Relaxed structures from a DFT study of Cl on O's site next to interstitial O in Al2O3 (R-3c)

They can include metastable forms and reference structures, such as a clean host or a free molecule. Learned potentials proposed many of the starting structures, and made any amorphous part.

A periodic cell (Al76ClO114, charge +1), relaxed in HSE06:
191
Lattice="4.7529 10.9763 -4.3267 7.1293 -9.6043 -4.3267 -11.8822 -1.372 -4.3267" pbc="T T T"
O -0.72 -1.486 -11.89
O 1.632 0.098 -11.916
O -0.919 1.379 -11.888
Al -0.002 0.004 -11.055
Al 0.001 -2.73 -10.579
Al -2.38 1.374 -10.557
Al 2.373 1.382 -10.581
O 3.312 0.013 -9.753
O -1.662 -5.361 -9.75
O -3.839 -4.112 -9.732
O 0.926 -4.093 -9.742
O 3.108 -2.851 -9.741
O -1.649 -2.849 -9.743
O -4.034 -1.263 -9.73
O 0.733 -1.251 -9.742
O 5.489 -1.254 -9.736
O -1.454 0.002 -9.731
O -4.031 1.254 -9.719
O 0.73 1.266 -9.74
O 5.506 1.272 -9.745
O -1.652 2.851 -9.718
O 3.109 2.874 -9.747
O -3.832 4.11 -9.718
O 0.903 4.121 -9.727
O -1.66 5.363 -9.727
Al -4.758 -5.478 -8.886
Al -0.005 -5.419 -8.899
Al -2.376 -1.372 -8.907
Al 2.383 -1.358 -8.908
Al 7.131 -1.395 -8.877
Al -4.756 2.744 -8.888
Al -0.005 2.741 -8.888
Al 4.76 2.773 -8.899
Al -2.389 6.83 -8.883
Al -4.763 -8.221 -8.405
Al -0.358 -8.056 -8.426
Al -2.385 -4.113 -8.417
Al 2.382 -4.095 -8.412
Al -4.758 -0.018 -8.416
Al 0.005 0.003 -8.419
Al 4.757 0.006 -8.421
Al 9.52 -0.004 -8.381
Al -2.383 4.1 -8.399
Al 2.375 4.121 -8.397
Al -4.75 8.213 -8.414
O -0.986 -9.606 -7.604
O -3.114 -8.331 -7.576
O -5.491 -6.746 -7.564
O -0.881 -6.605 -7.579
O -3.336 -5.463 -7.564
O 1.443 -5.435 -7.559
O -5.503 -4.228 -7.576
O -0.732 -4.183 -7.58
O 4.029 -4.219 -7.579
O -3.099 -2.637 -7.583
O 1.657 -2.615 -7.584
O 6.4 -2.631 -7.574
O -5.702 -1.42 -7.588
O -0.913 -1.371 -7.582
O 3.836 -1.364 -7.585
O 8.585 -1.374 -7.56
O -3.112 -0.125 -7.568
O 1.654 -0.105 -7.587
O 6.405 -0.107 -7.576
O -5.503 1.474 -7.57
O -0.726 1.482 -7.571
O 4.029 1.489 -7.586
O 8.785 1.479 -7.55
O -3.311 2.731 -7.554
O 1.455 2.744 -7.575
O 6.205 2.742 -7.553
O -5.49 3.996 -7.567
O -0.734 3.995 -7.564
O 4.014 4.003 -7.555
O -7.855 5.607 -7.572
O -3.111 5.593 -7.565
O 1.64 5.593 -7.561
O -0.931 6.833 -7.567
O -5.669 6.856 -7.575
O -3.091 8.13 -7.584
O 8.783 4.006 -7.54
O 0.989 -7.904 -7.337
Al -7.206 1.459 -6.888
Al -7.132 -6.863 -6.715
Al -2.452 -6.823 -6.691
Al 2.382 -6.772 -6.664
Al -4.734 -2.773 -6.741
Al 0.021 -2.733 -6.739
Al 4.749 -2.739 -6.747
Al 9.508 -2.732 -6.731
Al -2.369 1.361 -6.729
Al 2.379 1.372 -6.748
Al 7.132 1.372 -6.724
Al -4.757 5.481 -6.729
Al -0.006 5.472 -6.723
Al 4.752 5.489 -6.734
Al -2.351 9.618 -6.745
Al -7.235 -1.621 -6.397
Al -2.324 -1.393 -6.285
Al 2.38 -1.375 -6.268
Al 0.003 2.739 -6.252
Al 4.75 2.75 -6.261
Al -9.562 2.788 -6.277
Al -4.783 -5.488 -6.245
Al -0.026 -5.454 -6.227
Al 4.773 -5.482 -6.246
Al 7.13 -1.375 -6.249
Al -4.767 2.731 -6.23
Al 2.371 6.841 -6.249
Al 7.132 6.843 -6.244
Al -2.375 6.865 -6.244
Al 2.457 -9.666 -6.089
O -8.659 1.366 -5.466
O 5.678 -6.861 -5.4
O -1.671 -5.586 -5.389
O 3.125 -5.586 -5.393
O 7.844 -5.59 -5.405
O -8.784 -4.015 -5.412
O -4.032 -4.024 -5.399
O 0.733 -3.99 -5.409
O 5.485 -4.002 -5.413
O -6.215 -2.798 -5.432
O 3.295 -2.757 -5.429
O -1.44 -2.75 -5.409
O -3.952 -1.561 -5.419
O -8.798 -1.517 -5.444
O 0.74 -1.485 -5.421
O 5.473 -1.488 -5.427
O -1.621 0.104 -5.425
O 3.101 0.112 -5.434
O -3.776 1.349 -5.4
O 0.925 1.369 -5.415
O 5.671 1.374 -5.411
O -1.633 2.643 -5.395
O 3.104 2.632 -5.411
O -6.48 2.658 -5.443
O -4.039 4.217 -5.398
O 0.721 4.226 -5.413
O 5.476 4.225 -5.399
O -1.46 5.489 -5.404
O 3.296 5.492 -5.418
O 0.724 6.742 -5.406
O 5.482 6.749 -5.403
O 3.121 8.321 -5.4
O 0.971 9.564 -5.365
O 3.109 -8.113 -5.327
O 0.914 -6.753 -5.286
Cl -6.319 0.023 -5.326
Al -2.373 -4.113 -4.558
Al 2.375 -4.116 -4.562
Al -9.563 -0.057 -4.58
Al 0.017 -0.016 -4.576
Al 4.745 0.001 -4.639
Al -2.382 4.13 -4.561
Al 2.363 4.125 -4.595
Al 4.759 8.229 -4.56
Al 4.771 -8.23 -4.538
Al -4.342 -0.142 -4.457
Al -4.748 -2.813 -4.068
Al 0.004 -2.761 -4.101
Al 4.745 -2.779 -4.119
Al -2.291 1.43 -4.07
Al 2.358 1.373 -4.106
Al -0.008 5.489 -4.087
Al 4.756 5.518 -4.107
Al 2.38 -6.854 -4.034
O 1.638 -2.878 -3.252
O 3.952 -1.32 -3.311
O 1.459 -0.002 -3.254
O 4.014 1.243 -3.267
O 1.644 2.868 -3.257
O 3.787 4.166 -3.289
O 1.662 -5.369 -3.21
O -0.917 -4.123 -3.248
O 3.832 -4.124 -3.243
O -3.087 -2.876 -3.234
O -5.388 -1.318 -3.204
O -0.678 -1.28 -3.239
O -3.064 -0.057 -3.224
O -4.925 1.065 -3.197
O -0.687 1.268 -3.241
O -3.087 2.882 -3.224
O -0.914 4.121 -3.239
O 1.633 5.392 -3.25
Al -2.285 -1.436 -2.369
Al 2.3 -1.41 -2.416
Al 0.006 2.752 -2.398
Al -0.003 0.006 -1.924
O 0.914 -1.379 -1.086
O 0.715 1.483 -1.085
O -1.624 -0.124 -1.049

A periodic cell (Al76ClO114, charge -1), relaxed in HSE06:
191
Lattice="4.7529 10.9763 -4.3267 7.1293 -9.6043 -4.3267 -11.8822 -1.372 -4.3267" pbc="T T T"
O -0.749 -1.462 -11.896
O 1.641 0.101 -11.898
O -0.919 1.361 -11.914
Al -0.008 0.012 -11.054
Al 0.005 -2.688 -10.563
Al 2.371 1.34 -10.566
Al -2.359 1.381 -10.594
O -3.609 3.973 -9.934
O -1.582 -5.39 -9.776
O -4.015 1.254 -9.761
O -3.797 -4.129 -9.732
O -1.652 -2.849 -9.732
O 3.122 -2.84 -9.711
O -4.022 -1.257 -9.742
O 5.476 -1.271 -9.73
O 0.73 -1.209 -9.731
O -1.46 0.003 -9.739
O 3.299 -0.008 -9.725
O 0.733 1.267 -9.722
O 5.461 1.263 -9.734
O -1.575 2.81 -9.739
O 3.05 2.843 -9.706
O 0.84 4.147 -9.671
O -1.627 5.386 -9.738
O 0.879 -3.865 -9.538
Al 0.234 -5.517 -9.397
Al -4.696 2.784 -9.002
Al -4.724 -5.489 -8.905
Al -2.378 -1.371 -8.898
Al 2.38 -1.376 -8.88
Al 7.12 -1.377 -8.888
Al -0.002 2.722 -8.856
Al 4.739 2.76 -8.893
Al -2.375 6.837 -8.878
Al -2.345 4.095 -8.469
O -5.161 4.534 -8.524
Al -4.76 -8.253 -8.433
Al -2.3 -4.122 -8.384
Al 2.367 -4.068 -8.425
Al -4.751 0.014 -8.429
Al 0.008 0.006 -8.413
Al 4.751 0.007 -8.402
Al 9.483 0.008 -8.412
Al -4.764 8.206 -8.405
Al 2.376 4.139 -8.343
O -0.929 -9.697 -7.577
O -5.445 -6.751 -7.592
Cl -0.804 -6.838 -7.636
O -3.309 -5.487 -7.552
O 1.457 -5.494 -7.621
O -5.463 -4.219 -7.583
O 4.024 -4.227 -7.567
O -3.09 -2.626 -7.578
O 6.405 -2.632 -7.566
O -5.66 -1.386 -7.599
O 3.848 -1.354 -7.557
O 8.577 -1.371 -7.566
O -0.921 -1.35 -7.573
O -3.11 -0.099 -7.577
O 1.655 -0.091 -7.568
O 6.4 -0.108 -7.573
O -5.484 1.521 -7.6
O -0.73 1.479 -7.555
O 4.025 1.494 -7.568
O 8.77 1.482 -7.581
O -3.345 2.771 -7.582
O 1.45 2.75 -7.551
O 6.207 2.752 -7.584
O -0.738 3.988 -7.551
O 4.024 4.009 -7.566
O 8.812 3.978 -7.636
O -7.869 5.632 -7.586
O -3.055 5.583 -7.569
O 1.618 5.602 -7.551
O -5.703 6.882 -7.553
O -0.918 6.852 -7.561
O -3.109 8.095 -7.569
O -3.147 -8.376 -7.541
O 1.678 -2.588 -7.516
O -0.765 -4.171 -7.431
Al -4.802 5.373 -6.905
Al -7.093 -6.854 -6.837
Al -7.131 1.329 -6.777
Al 2.355 -6.854 -6.745
Al -4.729 -2.736 -6.745
Al 0.011 -2.696 -6.715
Al 4.753 -2.742 -6.73
Al 9.516 -2.745 -6.734
Al -2.386 1.384 -6.736
Al 2.378 1.373 -6.721
Al 7.13 1.375 -6.743
O -6.07 3.973 -6.685
Al -0.02 5.481 -6.714
Al 4.711 5.524 -6.714
Al -2.372 9.544 -6.703
Al -2.634 -6.892 -6.574
Al -7.137 -1.46 -6.28
Al -2.357 -1.37 -6.255
Al -9.494 2.704 -6.271
Al 2.365 -9.611 -6.24
Al 4.736 -5.478 -6.247
Al -4.795 -5.433 -6.249
Al 0.034 -5.339 -6.193
Al 2.387 -1.373 -6.232
Al 7.146 -1.379 -6.246
Al -4.783 2.686 -6.202
Al -0.007 2.745 -6.228
Al 4.751 2.755 -6.249
Al -2.405 6.828 -6.238
Al 2.36 6.856 -6.241
Al 7.056 6.704 -5.915
O 5.264 6.908 -5.608
O -8.593 1.257 -5.45
O 3.087 -8.118 -5.424
O 5.678 -6.857 -5.422
O 0.9 -6.827 -5.414
O -1.681 -5.613 -5.374
O 3.089 -5.59 -5.4
O 7.885 -5.614 -5.405
O -8.795 -4.056 -5.381
O -4.015 -3.999 -5.41
O 0.77 -3.958 -5.356
O 5.515 -4.006 -5.428
O -6.2 -2.789 -5.416
O -1.452 -2.706 -5.376
O 3.326 -2.734 -5.405
O -8.779 -1.533 -5.411
O -4 -1.513 -5.418
O 0.725 -1.451 -5.411
O 5.501 -1.482 -5.41
O -6.334 -0.067 -5.444
O -1.646 0.117 -5.408
O 3.11 0.112 -5.404
O -3.819 1.34 -5.409
O 0.919 1.373 -5.4
O 5.678 1.378 -5.416
O -1.663 2.632 -5.406
O 3.101 2.625 -5.409
O -4.026 4.221 -5.414
O 0.721 4.222 -5.395
O 5.464 4.223 -5.412
O -1.455 5.482 -5.394
O 3.265 5.48 -5.419
O 0.716 6.747 -5.395
O 3.046 8.369 -5.403
O 0.897 9.612 -5.401
O -6.377 2.308 -5.289
Al 4.739 -8.233 -4.588
Al -2.375 -4.098 -4.563
Al -9.536 -0.055 -4.58
Al -4.674 -0.065 -4.563
Al 0.001 0.001 -4.562
Al 4.764 -0.005 -4.581
Al -2.396 4.122 -4.564
Al 2.39 4.125 -4.572
Al 4.698 8.257 -4.579
Al 2.41 -4.083 -4.45
Al -7.016 1.019 -4.191
Al 2.375 -6.837 -4.088
Al -4.76 -2.776 -4.084
Al 0.009 -2.736 -4.063
Al 4.77 -2.748 -4.102
Al -2.368 1.373 -4.086
Al 2.373 1.361 -4.083
Al 0 5.483 -4.077
Al 4.873 5.503 -3.984
O -0.973 -4.12 -3.291
O 3.895 -4.11 -3.298
O 1.652 -2.818 -3.279
O -3.279 -0.019 -3.253
O 4.036 1.228 -3.262
O 3.809 4.07 -3.258
O 1.659 -5.382 -3.182
O -3.125 -2.855 -3.237
O -5.477 -1.294 -3.238
O -0.73 -1.256 -3.229
O 4.031 -1.28 -3.244
O 1.457 -0.002 -3.236
O -5.458 1.182 -3.229
O -0.729 1.261 -3.247
O -3.114 2.847 -3.245
O 1.635 2.841 -3.249
O -0.927 4.111 -3.245
O 1.648 5.368 -3.236
Al -2.383 -1.382 -2.398
Al 2.362 -1.426 -2.403
Al -0.007 2.745 -2.413
Al -0.005 -0.009 -1.927
O 0.91 -1.358 -1.068
O -1.662 -0.105 -1.09
O 0.714 1.473 -1.083

A periodic cell (Al76ClO114, charge +1), relaxed in DD-r2SCAN (32.2% exact exchange):
191
Lattice="4.7188 10.8976 -4.2966 7.0782 -9.5354 -4.2966 -11.797 -1.3622 -4.2966" pbc="T T T"
O -0.715 -1.475 -11.806
O 1.62 0.097 -11.833
O -0.911 1.369 -11.805
Al -0.002 0.004 -10.977
Al 0.002 -2.711 -10.505
Al -2.362 1.364 -10.485
Al 2.356 1.372 -10.507
O -1.65 -5.323 -9.682
O -3.812 -4.082 -9.664
O 0.919 -4.064 -9.673
O -1.636 -2.828 -9.674
O 3.087 -2.83 -9.673
O -4.004 -1.255 -9.662
O 0.729 -1.242 -9.674
O 5.451 -1.245 -9.668
O -1.444 0.002 -9.663
O 3.288 0.013 -9.684
O -4.001 1.246 -9.651
O 0.725 1.258 -9.672
O 5.468 1.264 -9.678
O -1.639 2.829 -9.65
O 3.088 2.853 -9.68
O -3.805 4.081 -9.65
O 0.896 4.091 -9.659
O -1.647 5.325 -9.658
Al -4.724 -5.439 -8.823
Al -0.005 -5.38 -8.835
Al -2.359 -1.362 -8.843
Al 7.081 -1.384 -8.815
Al 2.367 -1.349 -8.845
Al -4.721 2.724 -8.824
Al -0.005 2.722 -8.825
Al 4.727 2.753 -8.836
Al -2.371 6.781 -8.82
Al -0.357 -7.997 -8.367
Al -2.367 -4.084 -8.358
Al 2.365 -4.067 -8.354
Al -4.723 -0.017 -8.358
Al 0.006 0.003 -8.36
Al 4.724 0.006 -8.362
Al -4.715 8.155 -8.355
Al -4.729 -8.162 -8.347
Al 9.452 -0.004 -8.324
Al -2.365 4.071 -8.341
Al 2.359 4.091 -8.339
O -0.98 -9.537 -7.55
O -3.092 -8.27 -7.523
O -5.451 -6.699 -7.511
O -0.877 -6.558 -7.527
O -3.311 -5.424 -7.511
O 1.434 -5.4 -7.506
O -5.463 -4.197 -7.523
O -0.726 -4.152 -7.526
O 4 -4.189 -7.526
O -3.077 -2.618 -7.529
O 1.645 -2.598 -7.53
O 6.355 -2.612 -7.522
O -5.659 -1.41 -7.536
O -0.905 -1.361 -7.528
O 3.81 -1.355 -7.532
O 8.525 -1.364 -7.506
O -3.09 -0.123 -7.514
O 1.642 -0.104 -7.534
O 6.36 -0.105 -7.523
O -5.464 1.463 -7.516
O -0.72 1.47 -7.518
O 4 1.478 -7.533
O 8.723 1.468 -7.498
O -3.285 2.712 -7.501
O 1.446 2.725 -7.522
O 6.163 2.722 -7.501
O -5.451 3.968 -7.513
O -0.729 3.967 -7.511
O 3.986 3.975 -7.502
O 8.72 3.977 -7.488
O -7.798 5.565 -7.518
O -3.088 5.553 -7.512
O 1.628 5.553 -7.508
O -5.627 6.807 -7.521
O -0.922 6.785 -7.513
O -3.068 8.073 -7.531
O 0.977 -7.853 -7.283
Al -7.155 1.448 -6.838
Al -7.081 -6.814 -6.668
Al -4.699 -2.753 -6.692
Al 0.021 -2.713 -6.691
Al 4.716 -2.72 -6.699
Al 9.44 -2.713 -6.682
Al -2.351 1.352 -6.681
Al 2.363 1.362 -6.7
Al 7.081 1.363 -6.676
Al -4.722 5.442 -6.681
Al -0.005 5.433 -6.675
Al 4.719 5.45 -6.686
Al -2.335 9.551 -6.696
Al -2.434 -6.773 -6.643
Al 2.366 -6.728 -6.617
Al -7.183 -1.61 -6.353
Al -4.748 -5.448 -6.202
Al -0.026 -5.415 -6.184
Al 4.738 -5.443 -6.203
Al -2.307 -1.383 -6.241
Al 2.364 -1.365 -6.225
Al 7.079 -1.365 -6.206
Al -4.732 2.712 -6.186
Al 0.004 2.72 -6.209
Al 4.717 2.73 -6.218
Al -9.493 2.768 -6.234
Al -2.357 6.816 -6.201
Al 2.355 6.792 -6.205
Al 7.081 6.794 -6.201
Al 2.442 -9.597 -6.052
O 5.636 -6.812 -5.362
O -1.658 -5.545 -5.351
O 3.104 -5.546 -5.355
O 7.788 -5.55 -5.367
O -8.719 -3.987 -5.374
O -4.001 -3.996 -5.361
O 0.728 -3.963 -5.371
O 5.447 -3.974 -5.375
O -6.17 -2.778 -5.393
O -1.43 -2.73 -5.371
O 3.272 -2.737 -5.39
O -8.735 -1.506 -5.406
O -3.923 -1.548 -5.379
O 0.736 -1.474 -5.383
O 5.435 -1.477 -5.389
O -1.608 0.103 -5.386
O 3.079 0.111 -5.396
O -3.748 1.34 -5.361
O -8.598 1.356 -5.428
O 0.918 1.359 -5.377
O 5.63 1.364 -5.373
O -6.432 2.639 -5.402
O -1.62 2.625 -5.357
O 3.083 2.614 -5.373
O -4.009 4.187 -5.359
O 0.717 4.196 -5.375
O 5.438 4.194 -5.361
O -1.449 5.45 -5.366
O 3.272 5.452 -5.379
O 0.72 6.694 -5.368
O 5.444 6.701 -5.365
O 3.101 8.26 -5.362
O 3.088 -8.056 -5.292
Cl -6.273 0.021 -5.287
O 0.965 9.496 -5.328
O 0.908 -6.705 -5.25
Al 4.712 0 -4.605
Al 2.347 4.095 -4.562
Al 4.737 -8.171 -4.505
Al -2.356 -4.084 -4.525
Al 2.359 -4.087 -4.529
Al -9.495 -0.056 -4.547
Al 0.018 -0.016 -4.542
Al -2.364 4.1 -4.528
Al 4.726 8.17 -4.527
Al -4.31 -0.138 -4.424
Al 4.711 -2.76 -4.091
Al 0.005 -2.741 -4.073
Al 2.342 1.363 -4.078
Al -0.007 5.449 -4.059
Al 4.722 5.478 -4.078
Al 2.363 -6.805 -4.007
Al -4.712 -2.792 -4.04
Al -2.273 1.419 -4.042
O 3.925 -1.311 -3.288
O 3.762 4.136 -3.265
O 1.651 -5.331 -3.187
O -0.909 -4.094 -3.225
O 3.806 -4.095 -3.22
O -3.065 -2.854 -3.211
O 1.626 -2.857 -3.229
O -5.347 -1.307 -3.179
O -0.673 -1.272 -3.215
O -3.041 -0.056 -3.199
O 1.45 -0.002 -3.231
O -4.893 1.064 -3.177
O 3.986 1.235 -3.244
O -0.681 1.259 -3.218
O 1.632 2.847 -3.235
O -3.063 2.86 -3.201
O -0.906 4.092 -3.216
O 1.622 5.354 -3.227
Al -2.268 -1.426 -2.35
Al 2.285 -1.4 -2.399
Al 0.007 2.732 -2.38
Al -0.002 0.006 -1.911
O 0.907 -1.37 -1.078
O 0.71 1.472 -1.077
O -1.611 -0.122 -1.04

A periodic cell (Al76ClO114, charge -1), relaxed in DD-r2SCAN (32.2% exact exchange):
191
Lattice="4.7188 10.8976 -4.2966 7.0782 -9.5354 -4.2966 -11.797 -1.3622 -4.2966" pbc="T T T"
O -0.745 -1.45 -11.816
O 1.627 0.099 -11.818
O -0.913 1.351 -11.835
Al -0.01 0.012 -10.978
Al 0.003 -2.668 -10.493
Al 2.353 1.33 -10.496
Al -2.344 1.37 -10.524
O -3.585 3.944 -9.868
O -1.571 -5.351 -9.712
O -3.772 -4.1 -9.667
O -1.641 -2.827 -9.668
O 5.436 -1.262 -9.665
O -3.995 -1.248 -9.677
O 0.724 -1.2 -9.665
O -1.452 0.004 -9.673
O 3.273 -0.008 -9.66
O -3.987 1.246 -9.695
O 0.727 1.259 -9.657
O 5.421 1.255 -9.67
O -1.564 2.789 -9.675
O -1.617 5.348 -9.672
O 3.099 -2.818 -9.646
O 3.026 2.822 -9.64
O 0.832 4.118 -9.606
O 0.872 -3.837 -9.476
Al 0.233 -5.478 -9.334
Al -4.663 2.765 -8.942
Al -4.692 -5.449 -8.845
Al -2.362 -1.36 -8.838
Al 2.361 -1.365 -8.821
Al 7.067 -1.367 -8.828
Al -0.004 2.703 -8.796
Al 4.704 2.74 -8.832
Al -2.36 6.788 -8.818
O -5.124 4.504 -8.466
Al -4.727 -8.193 -8.378
Al 2.349 -4.037 -8.369
Al -4.719 0.015 -8.374
Al 0.007 0.007 -8.357
Al 9.414 0.008 -8.357
Al -2.33 4.067 -8.414
Al -2.286 -4.091 -8.331
Al 4.715 0.007 -8.347
Al 2.357 4.109 -8.289
Al -4.731 8.147 -8.35
Cl -0.8 -6.792 -7.585
O 1.446 -5.455 -7.571
O -5.447 1.511 -7.551
O 8.747 3.95 -7.586
O -0.923 -9.628 -7.527
O -3.127 -8.316 -7.491
O -5.408 -6.703 -7.542
O -3.286 -5.447 -7.502
O -5.426 -4.188 -7.533
O 3.993 -4.195 -7.517
O -3.07 -2.607 -7.528
O 1.664 -2.569 -7.466
O 6.357 -2.614 -7.517
O -5.62 -1.375 -7.549
O 8.515 -1.361 -7.516
O -0.915 -1.339 -7.523
O 3.82 -1.344 -7.507
O -3.09 -0.097 -7.526
O 1.641 -0.09 -7.518
O 6.352 -0.107 -7.523
O -0.727 1.468 -7.505
O 3.994 1.483 -7.518
O 8.705 1.471 -7.532
O 1.439 2.731 -7.501
O 6.162 2.732 -7.533
O -3.322 2.753 -7.531
O -0.735 3.961 -7.501
O 3.993 3.981 -7.515
O -3.034 5.543 -7.519
O -7.815 5.591 -7.537
O 1.604 5.562 -7.501
O -5.663 6.833 -7.503
O -0.911 6.804 -7.512
O -3.088 8.039 -7.519
O -0.761 -4.139 -7.383
Al -4.769 5.335 -6.858
Al -7.043 -6.806 -6.79
Al 2.337 -6.805 -6.7
Al -4.696 -2.716 -6.7
Al 0.01 -2.676 -6.67
Al 4.718 -2.722 -6.685
Al 9.446 -2.725 -6.69
Al -7.082 1.32 -6.732
Al -2.37 1.375 -6.691
Al 2.359 1.364 -6.676
Al 7.077 1.365 -6.698
Al -0.021 5.442 -6.669
Al 4.675 5.485 -6.67
Al -2.356 9.476 -6.659
O -6.03 3.944 -6.643
Al -2.618 -6.843 -6.53
Al 2.347 -9.542 -6.201
Al -4.762 -5.394 -6.209
Al 4.701 -5.439 -6.208
Al 0.032 -5.3 -6.154
Al -7.088 -1.449 -6.241
Al -2.341 -1.359 -6.216
Al 2.369 -1.363 -6.192
Al 7.094 -1.369 -6.206
Al -9.427 2.686 -6.231
Al -4.751 2.667 -6.162
Al -0.008 2.725 -6.188
Al 4.715 2.736 -6.209
Al -2.388 6.779 -6.198
Al 2.341 6.808 -6.201
Al 7.004 6.655 -5.878
O 5.225 6.858 -5.57
O 3.064 -8.061 -5.389
O 0.891 -6.778 -5.378
O 5.635 -6.808 -5.387
O 7.828 -5.573 -5.37
O 3.066 -5.548 -5.365
O -3.988 -3.971 -5.375
O 5.474 -3.978 -5.393
O -6.158 -2.768 -5.382
O 3.3 -2.714 -5.37
O -8.717 -1.521 -5.376
O -3.972 -1.501 -5.383
O 5.46 -1.471 -5.375
O 0.719 -1.44 -5.375
O -6.29 -0.067 -5.409
O -1.635 0.116 -5.373
O 3.086 0.111 -5.37
O -8.533 1.247 -5.417
O -3.793 1.331 -5.375
O 0.91 1.364 -5.365
O 5.635 1.369 -5.381
O -1.652 2.614 -5.372
O 3.078 2.607 -5.375
O -3.999 4.191 -5.38
O 0.715 4.191 -5.36
O 5.424 4.193 -5.376
O -1.447 5.443 -5.36
O 3.238 5.44 -5.385
O 0.709 6.699 -5.36
O 3.023 8.309 -5.369
O 0.888 9.543 -5.366
O -1.67 -5.571 -5.338
O -8.733 -4.027 -5.345
O 0.763 -3.929 -5.322
O -1.443 -2.686 -5.342
O -6.331 2.29 -5.255
Al 4.703 -8.174 -4.558
Al 4.728 -0.004 -4.551
Al -2.36 -4.068 -4.533
Al -9.47 -0.055 -4.549
Al -4.642 -0.065 -4.533
Al -0.001 0.002 -4.532
Al -2.38 4.093 -4.535
Al 2.371 4.096 -4.542
Al 4.662 8.198 -4.549
Al 2.391 -4.053 -4.422
Al -6.966 1.012 -4.167
Al 2.357 -6.788 -4.063
Al -4.727 -2.755 -4.06
Al 4.734 -2.727 -4.077
Al -2.353 1.363 -4.061
Al 2.355 1.352 -4.059
Al -0.001 5.444 -4.053
Al 0.007 -2.716 -4.038
Al 4.838 5.463 -3.96
O -0.967 -4.09 -3.271
O 3.867 -4.081 -3.277
O 1.638 -2.798 -3.258
O 1.645 -5.344 -3.163
O -3.104 -2.833 -3.218
O -5.44 -1.286 -3.219
O 4 -1.271 -3.225
O -0.727 -1.247 -3.21
O -3.256 -0.019 -3.233
O 1.446 -0.002 -3.216
O -5.42 1.174 -3.21
O 4.005 1.219 -3.243
O -0.726 1.253 -3.228
O -3.093 2.827 -3.226
O 1.622 2.82 -3.23
O 3.78 4.04 -3.238
O -0.921 4.082 -3.226
O 1.634 5.331 -3.217
Al -2.367 -1.371 -2.383
Al 2.344 -1.415 -2.388
Al -0.008 2.725 -2.398
Al -0.006 -0.009 -1.917
O 0.902 -1.348 -1.063
O -1.651 -0.104 -1.085
O 0.708 1.462 -1.078
